Relaxed point defects in V12Al3C8 (P63/mcm)

Each is one defect in a periodic cell, named by the atoms that it adds and removes. Nearby atoms may have rearranged, and its site needn't be the most stable one. Unless it was free, the lattice is the bulk crystal's, which may come from another functional.

One interstitial Fe atom (Al18C48FeV72, net moment 2.5 μB), relaxed in r2SCAN with the lattice free:
139
Lattice="-7.5827 -4.3778 0 7.5807 -4.3744 -0.0013 -0.002 0.0034 22.6156" pbc="T T T"
V -0.9 -7.195 1.208
V -3.427 -5.94 1.206
V 1.63 -5.934 1.212
V -5.776 -4.374 1.194
V -0.723 -4.379 1.206
V 4.326 -4.377 1.212
V -3.427 -2.817 1.214
V 1.634 -2.829 1.187
V -0.904 -1.562 1.194
C 0.841 -1.455 2.341
C 0.844 -7.303 2.377
C -1.685 -5.835 2.366
C 3.371 -5.836 2.399
C -4.213 -4.383 2.378
C 0.848 -4.372 2.377
C 5.905 -4.381 2.377
C -1.679 -2.92 2.378
C 3.364 -2.919 2.377
V -2.529 -4.372 3.414
V 2.525 -4.371 3.428
V 0.014 -0.023 3.39
V 0.015 -5.837 3.504
V -5.056 -2.932 3.514
V 0.02 -2.889 3.465
V 5.049 -2.93 3.504
V -2.514 -1.464 3.514
V 2.493 -1.461 3.465
Fe -1.696 -5.817 5.221
Al 1.701 -5.819 5.642
Al -5.924 -4.4 5.644
Al 4.19 -4.381 5.642
Al -3.358 -2.937 5.64
Al 1.696 -2.935 5.646
Al -0.808 -1.446 5.644
Al -0.635 -7.654 5.728
Al -3.801 -5.815 5.738
Al -0.644 -3.992 5.738
V -2.523 -7.276 7.753
V -0.018 -5.83 7.753
V -2.521 -4.388 7.834
V -5.061 -2.928 7.773
V -2.515 -1.458 7.773
V 2.521 -4.365 7.858
V 0.027 -2.868 7.855
V 2.473 -1.456 7.855
V 0.019 -0.03 7.925
C 0.838 -7.284 8.903
C -1.688 -5.83 8.888
C 3.368 -5.832 8.881
C -4.203 -4.374 8.905
C 0.841 -4.38 8.904
C 5.891 -4.367 8.903
C -1.691 -2.924 8.905
C 3.375 -2.917 8.904
C 0.838 -1.449 8.991
V -0.905 -7.186 10.069
V -3.421 -5.932 10.074
V 1.627 -5.926 10.07
V -5.772 -4.366 10.102
V -0.733 -4.38 10.074
V 4.321 -4.371 10.07
V -3.429 -2.814 10.068
V 1.636 -2.832 10.115
V -0.914 -1.562 10.102
C 2.531 -7.283 11.312
C -5.048 -5.832 11.321
C -0.001 -5.834 11.307
C 5.043 -5.832 11.312
C -0.007 -2.921 11.321
C 5.055 -2.915 11.307
V 0.899 -7.191 12.541
V -1.628 -5.933 12.54
V 3.424 -5.928 12.541
V -4.325 -4.373 12.547
V 0.727 -4.376 12.544
V 5.78 -4.373 12.541
V -1.631 -2.818 12.547
V 3.428 -2.816 12.544
V 0.899 -1.555 12.551
C -0.842 -7.294 13.712
C -3.368 -5.832 13.716
C 1.683 -5.831 13.716
C -5.899 -4.375 13.718
C -0.846 -4.376 13.716
C 4.21 -4.372 13.716
C -3.371 -2.916 13.718
C 1.685 -2.917 13.719
C -0.842 -1.456 13.718
V -2.528 -7.292 14.831
V -5.055 -5.834 14.834
V -0.002 -5.834 14.831
V -2.528 -4.375 14.752
V 2.527 -4.374 14.751
V -5.056 -2.916 14.833
V -0.001 -2.917 14.834
V -2.528 -1.457 14.833
V 0 0.002 14.751
Al 0.828 -7.312 16.95
Al 5.92 -4.373 16.95
Al -1.698 -5.813 16.951
Al 3.357 -5.812 16.95
Al -4.189 -4.375 16.951
Al 0.866 -4.375 16.951
Al -1.697 -2.937 16.951
Al 3.358 -2.936 16.951
Al 0.831 -1.437 16.951
V -0.002 -5.833 19.069
V 2.527 -4.374 19.15
V -5.056 -2.916 19.07
V -0.001 -2.916 19.069
V 5.054 -2.914 19.069
V -2.528 -1.456 19.07
V 2.528 -1.456 19.069
V -2.528 -4.374 19.151
V 0 0.002 19.151
C -0.843 -7.294 20.187
C -3.369 -5.832 20.186
C 1.684 -5.831 20.185
C -5.899 -4.375 20.185
C -0.846 -4.375 20.186
C 4.209 -4.373 20.185
C -3.37 -2.916 20.185
C 1.685 -2.917 20.184
C -0.843 -1.455 20.185
V 0.899 -7.192 21.359
V -1.629 -5.933 21.358
V 3.425 -5.93 21.359
V -4.326 -4.374 21.357
V 0.728 -4.375 21.357
V 5.781 -4.373 21.359
V -1.63 -2.817 21.357
V 3.427 -2.817 21.357
V 0.899 -1.555 21.354
C -5.053 -5.833 22.582
C 0.001 -5.834 22.591
C -5.052 -2.912 22.589
C -0.003 -2.917 22.582
C 5.054 -2.917 22.591
C -2.533 -1.458 22.589
